Relaxed structures from a DFT study of CF2 adsorbed on bare RuAl(110)

They can include metastable forms and reference structures, such as a clean host or a free molecule. Learned potentials proposed many of the starting structures, and made any amorphous part.

A slab (Al32CF2Ru32), relaxed in r2SCAN+rVV10 with the first 32 atoms held:
67
Lattice="11.9071 0 0 -5.9535 8.4196 0 0 0 23" pbc="T T F"
Al 1.488 0 5
Al 4.465 0 5
Al 7.442 0 5
Al 10.419 0 5
Ru 0 2.105 5
Ru 2.977 2.105 5
Ru 5.954 2.105 5
Ru 8.93 2.105 5
Al -1.488 4.21 5
Al 1.488 4.21 5
Al 4.465 4.21 5
Al 7.442 4.21 5
Ru -2.977 6.315 5
Ru 0 6.315 5
Ru 2.977 6.315 5
Ru 5.954 6.315 5
Ru 0 0 7.105
Ru 2.977 0 7.105
Ru 5.954 0 7.105
Ru 8.93 0 7.105
Al -1.488 2.105 7.105
Al 1.488 2.105 7.105
Al 4.465 2.105 7.105
Al 7.442 2.105 7.105
Ru -2.977 4.21 7.105
Ru 0 4.21 7.105
Ru 2.977 4.21 7.105
Ru 5.954 4.21 7.105
Al -4.465 6.315 7.105
Al -1.488 6.315 7.105
Al 1.488 6.315 7.105
Al 4.465 6.315 7.105
Al 1.484 0 9.197
Al 4.454 0 9.192
Al 7.453 0 9.192
Al 10.423 0 9.197
Ru -0.001 2.108 9.19
Ru 2.975 2.103 9.19
Ru 5.954 2.096 9.206
Ru 8.932 2.103 9.189
Al -1.493 4.212 9.187
Al 1.493 4.212 9.188
Al 4.461 4.208 9.188
Al 7.447 4.207 9.187
Ru -2.979 6.316 9.189
Ru 0 6.324 9.206
Ru 2.979 6.316 9.19
Ru 5.954 6.312 9.19
Ru 0 0 11.292
Ru 2.968 0.003 11.28
Al 1.488 2.103 11.288
Al 4.464 2.107 11.288
Al 7.446 2.101 11.286
Al 10.416 2.1 11.286
Ru -2.977 4.21 11.288
Ru -0.004 4.201 11.271
Ru 2.977 4.21 11.285
Ru 5.958 4.218 11.271
Al -4.463 6.321 11.286
Al -1.492 6.318 11.287
Al 1.49 6.313 11.288
Al 4.465 6.316 11.288
Ru 2.986 8.417 11.28
Ru 5.954 0 11.489
C 5.956 0.001 13.387
F 5.967 1.049 14.202
F -0.005 7.372 14.203

A slab (Al32CF2Ru32), relaxed in r2SCAN+rVV10 with the first 32 atoms held:
67
Lattice="11.9071 0 0 -5.9535 8.4196 0 0 0 23" pbc="T T F"
Al 1.488 0 5
Al 4.465 0 5
Al 7.442 0 5
Al 10.419 0 5
Ru 0 2.105 5
Ru 2.977 2.105 5
Ru 5.954 2.105 5
Ru 8.93 2.105 5
Al -1.488 4.21 5
Al 1.488 4.21 5
Al 4.465 4.21 5
Al 7.442 4.21 5
Ru -2.977 6.315 5
Ru 0 6.315 5
Ru 2.977 6.315 5
Ru 5.954 6.315 5
Ru 0 0 7.105
Ru 2.977 0 7.105
Ru 5.954 0 7.105
Ru 8.93 0 7.105
Al -1.488 2.105 7.105
Al 1.488 2.105 7.105
Al 4.465 2.105 7.105
Al 7.442 2.105 7.105
Ru -2.977 4.21 7.105
Ru 0 4.21 7.105
Ru 2.977 4.21 7.105
Ru 5.954 4.21 7.105
Al -4.465 6.315 7.105
Al -1.488 6.315 7.105
Al 1.488 6.315 7.105
Al 4.465 6.315 7.105
Al -4.439 8.414 9.131
Al 1.463 8.414 9.13
Al 10.42 0.006 9.194
Ru -0.006 2.105 9.205
Ru 2.976 2.103 9.185
Ru 5.956 2.103 9.185
Ru 8.937 2.102 9.203
Al -1.491 4.218 9.189
Al 1.501 4.206 9.204
Al 4.466 4.19 9.179
Al 7.43 4.205 9.205
Ru -2.979 6.305 9.191
Ru 0.002 6.305 9.191
Ru 2.993 6.317 9.238
Ru 5.936 6.318 9.239
Al -1.488 8.41 9.205
Al 4.472 1.969 11.262
Al -1.494 2.179 11.274
Al 1.508 2.191 11.278
Al 7.42 2.188 11.278
Ru 3.052 4.137 11.292
Ru 5.882 4.141 11.295
Ru -2.965 4.246 11.294
Ru -0.016 4.247 11.292
Al 1.51 6.263 11.291
Al 7.425 6.274 11.288
Al -1.493 6.378 11.297
Al 4.464 6.432 11.333
Ru -3.082 8.411 11.285
Ru 0.108 8.398 11.282
Ru 0.039 0.063 11.362
Ru 8.888 0.058 11.361
C 10.417 0.084 12.542
F 4.483 5.466 12.801
F 10.418 0.118 13.869

A slab (Al32CF2Ru32), relaxed in rev-vdW-DF2 with the first 32 atoms held:
67
Lattice="11.9714 0 0 -5.9857 8.465 0 0 0 23.1242" pbc="T T F"
Al 1.496 0 5.027
Al 4.489 0 5.027
Al 7.482 0 5.027
Al 10.475 0 5.027
Ru 0 2.116 5.027
Ru 2.993 2.116 5.027
Ru 5.986 2.116 5.027
Ru 8.978 2.116 5.027
Al -1.496 4.233 5.027
Al 1.496 4.233 5.027
Al 4.489 4.233 5.027
Al 7.482 4.233 5.027
Ru -2.993 6.349 5.027
Ru 0 6.349 5.027
Ru 2.993 6.349 5.027
Ru 5.986 6.349 5.027
Ru 0 0 7.143
Ru 2.993 0 7.143
Ru 5.986 0 7.143
Ru 8.978 0 7.143
Al -1.496 2.116 7.143
Al 1.496 2.116 7.143
Al 4.489 2.116 7.143
Al 7.482 2.116 7.143
Ru -2.993 4.233 7.143
Ru 0 4.233 7.143
Ru 2.993 4.233 7.143
Ru 5.986 4.233 7.143
Al -4.489 6.349 7.143
Al -1.496 6.349 7.143
Al 1.496 6.349 7.143
Al 4.489 6.349 7.143
Al 4.489 0 9.229
Al 7.482 0.007 9.228
Al 10.475 0 9.229
Ru 0.002 2.122 9.248
Ru 2.99 2.124 9.246
Ru 5.985 2.114 9.239
Ru 8.979 2.113 9.239
Al -1.516 4.232 9.205
Al 4.509 4.233 9.205
Al 7.482 4.233 9.25
Ru 0.003 6.341 9.246
Ru 2.991 6.343 9.247
Ru -2.992 6.351 9.239
Ru 5.985 6.352 9.239
Al -4.489 8.458 9.228
Al 1.497 4.233 9.278
Ru 5.981 0.028 11.322
Ru 8.982 0.026 11.325
Al 1.5 2.037 11.33
Ru -2.925 4.231 11.332
Ru 5.918 4.235 11.332
Al 1.493 6.428 11.329
Ru -2.988 8.437 11.321
Ru 5.982 8.439 11.324
Al -1.481 2.107 11.371
Al 4.472 2.109 11.371
Al 7.481 2.163 11.378
Ru 0.038 4.231 11.448
Ru 2.955 4.234 11.448
Al 7.484 6.303 11.377
Al -1.479 6.356 11.372
Al 4.474 6.358 11.37
C 1.497 4.23 12.884
F 1.492 3.138 13.767
F 1.502 5.313 13.774

A slab (Al32CF2Ru32), relaxed in vdW-DF2 with the first 32 atoms held:
67
Lattice="12.2309 0 0 -6.1155 8.6486 0 0 0 23.6256" pbc="T T F"
Al 1.528 0 5.136
Al 4.586 0 5.136
Al 7.644 0 5.136
Al 10.702 0 5.136
Ru 0 2.162 5.136
Ru 3.058 2.162 5.136
Ru 6.116 2.162 5.136
Ru 9.173 2.162 5.136
Al -1.529 4.324 5.136
Al 1.529 4.324 5.136
Al 4.586 4.324 5.136
Al 7.644 4.324 5.136
Ru -3.058 6.487 5.136
Ru 0 6.487 5.136
Ru 3.058 6.487 5.136
Ru 6.116 6.487 5.136
Ru 0 0 7.298
Ru 3.058 0 7.298
Ru 6.116 0 7.298
Ru 9.173 0 7.298
Al -1.528 2.162 7.298
Al 1.529 2.162 7.298
Al 4.586 2.162 7.298
Al 7.644 2.162 7.298
Ru -3.058 4.324 7.298
Ru 0 4.324 7.298
Ru 3.058 4.324 7.298
Ru 6.116 4.324 7.298
Al -4.586 6.487 7.298
Al -1.528 6.487 7.298
Al 1.529 6.487 7.298
Al 4.586 6.487 7.298
Al 4.587 0 9.427
Al 7.644 0.007 9.426
Al 10.702 0 9.428
Ru 0 2.175 9.446
Ru 3.057 2.176 9.444
Ru 6.115 2.159 9.436
Ru 9.173 2.158 9.436
Al -1.555 4.324 9.402
Al 4.613 4.325 9.402
Al 7.644 4.324 9.447
Ru -3.057 6.49 9.436
Ru 0.001 6.473 9.444
Ru 3.058 6.474 9.445
Ru 6.115 6.49 9.436
Al -4.587 8.642 9.426
Al 1.529 4.324 9.491
Al 1.533 2.052 11.546
Al 1.524 6.596 11.546
Ru 6.107 0.035 11.57
Ru 9.181 0.032 11.573
Al -1.509 2.157 11.613
Al 4.565 2.159 11.614
Al 7.643 2.213 11.624
Ru -2.987 4.322 11.58
Ru 6.045 4.326 11.58
Al 7.646 6.435 11.624
Al -1.508 6.49 11.614
Al 4.567 6.491 11.613
Ru -3.05 8.614 11.57
Ru 6.107 8.616 11.573
Ru 0.046 4.324 11.726
Ru 3.01 4.325 11.727
C 1.528 4.321 13.198
F 1.522 3.212 14.096
F 1.533 5.423 14.103

A slab (Al32CF2Ru32), relaxed in rev-vdW-DF2 with the first 32 atoms held:
67
Lattice="11.9714 0 0 -5.9857 8.465 0 0 0 23.1242" pbc="T T F"
Al 1.496 0 5.027
Al 4.489 0 5.027
Al 7.482 0 5.027
Al 10.475 0 5.027
Ru 0 2.116 5.027
Ru 2.993 2.116 5.027
Ru 5.986 2.116 5.027
Ru 8.978 2.116 5.027
Al -1.496 4.233 5.027
Al 1.496 4.233 5.027
Al 4.489 4.233 5.027
Al 7.482 4.233 5.027
Ru -2.993 6.349 5.027
Ru 0 6.349 5.027
Ru 2.993 6.349 5.027
Ru 5.986 6.349 5.027
Ru 0 0 7.143
Ru 2.993 0 7.143
Ru 5.986 0 7.143
Ru 8.978 0 7.143
Al -1.496 2.116 7.143
Al 1.496 2.116 7.143
Al 4.489 2.116 7.143
Al 7.482 2.116 7.143
Ru -2.993 4.233 7.143
Ru 0 4.233 7.143
Ru 2.993 4.233 7.143
Ru 5.986 4.233 7.143
Al -4.489 6.349 7.143
Al -1.496 6.349 7.143
Al 1.496 6.349 7.143
Al 4.489 6.349 7.143
Al 10.476 0.006 9.243
Ru 2.99 2.117 9.237
Ru 5.99 2.116 9.239
Al -1.499 4.242 9.227
Al 1.506 4.231 9.246
Al 4.491 4.216 9.213
Al 7.473 4.231 9.247
Ru -2.994 6.343 9.24
Ru 0.001 6.342 9.24
Al -4.468 8.461 9.175
Al -1.496 8.46 9.249
Al 1.476 8.46 9.174
Ru -0.005 2.116 9.254
Ru 8.985 2.113 9.251
Ru 3.012 6.35 9.288
Ru 5.965 6.353 9.29
Al -1.502 2.19 11.35
Ru 3.068 4.15 11.321
Ru 5.913 4.152 11.325
Ru -2.972 4.274 11.333
Ru -0.024 4.274 11.33
Ru 0.119 8.442 11.322
Ru -3.11 8.456 11.324
Ru 8.942 0.05 11.405
Ru 0.036 0.057 11.407
Al 4.496 1.968 11.353
Al 1.501 2.201 11.37
Al 7.477 2.195 11.371
Al 1.525 6.29 11.373
Al 7.458 6.299 11.37
Al -1.502 6.426 11.38
Al 4.49 6.447 11.424
C 10.474 0.112 12.601
F 4.52 5.537 12.935
F 10.474 0.16 13.939

A slab (Al32CF2Ru32), relaxed in vdW-DF2 with the first 32 atoms held:
67
Lattice="12.2309 0 0 -6.1155 8.6486 0 0 0 23.6256" pbc="T T F"
Al 1.528 0 5.136
Al 4.586 0 5.136
Al 7.644 0 5.136
Al 10.702 0 5.136
Ru 0 2.162 5.136
Ru 3.058 2.162 5.136
Ru 6.116 2.162 5.136
Ru 9.173 2.162 5.136
Al -1.529 4.324 5.136
Al 1.529 4.324 5.136
Al 4.586 4.324 5.136
Al 7.644 4.324 5.136
Ru -3.058 6.487 5.136
Ru 0 6.487 5.136
Ru 3.058 6.487 5.136
Ru 6.116 6.487 5.136
Ru 0 0 7.298
Ru 3.058 0 7.298
Ru 6.116 0 7.298
Ru 9.173 0 7.298
Al -1.528 2.162 7.298
Al 1.529 2.162 7.298
Al 4.586 2.162 7.298
Al 7.644 2.162 7.298
Ru -3.058 4.324 7.298
Ru 0 4.324 7.298
Ru 3.058 4.324 7.298
Ru 6.116 4.324 7.298
Al -4.586 6.487 7.298
Al -1.528 6.487 7.298
Al 1.529 6.487 7.298
Al 4.586 6.487 7.298
Al 10.703 0.009 9.441
Ru 3.057 2.163 9.43
Ru 6.118 2.161 9.431
Ru 9.178 2.156 9.449
Al -1.532 4.335 9.428
Al 1.537 4.323 9.44
Al 4.589 4.307 9.413
Al 7.635 4.321 9.443
Ru -3.058 6.48 9.432
Ru -0.001 6.479 9.432
Al -4.559 8.644 9.371
Al -1.529 8.642 9.446
Al 1.502 8.642 9.372
Ru -0.004 2.159 9.451
Ru 3.079 6.493 9.499
Ru 6.092 6.495 9.503
Al 4.596 2.008 11.597
Al 1.533 2.246 11.607
Al 7.635 2.237 11.608
Al -1.534 2.282 11.575
Ru 3.12 4.224 11.562
Ru 6.054 4.224 11.568
Ru -3.05 4.377 11.583
Ru -0.013 4.381 11.581
Al 1.561 6.437 11.611
Al 7.622 6.447 11.605
Al -1.537 6.563 11.624
Ru -3.171 8.639 11.574
Ru 0.112 8.622 11.571
Ru 0.026 0.077 11.672
Ru 9.149 0.068 11.671
Al 4.585 6.587 11.675
C 10.703 0.213 12.876
F 4.637 5.778 13.235
F 10.704 0.294 14.239
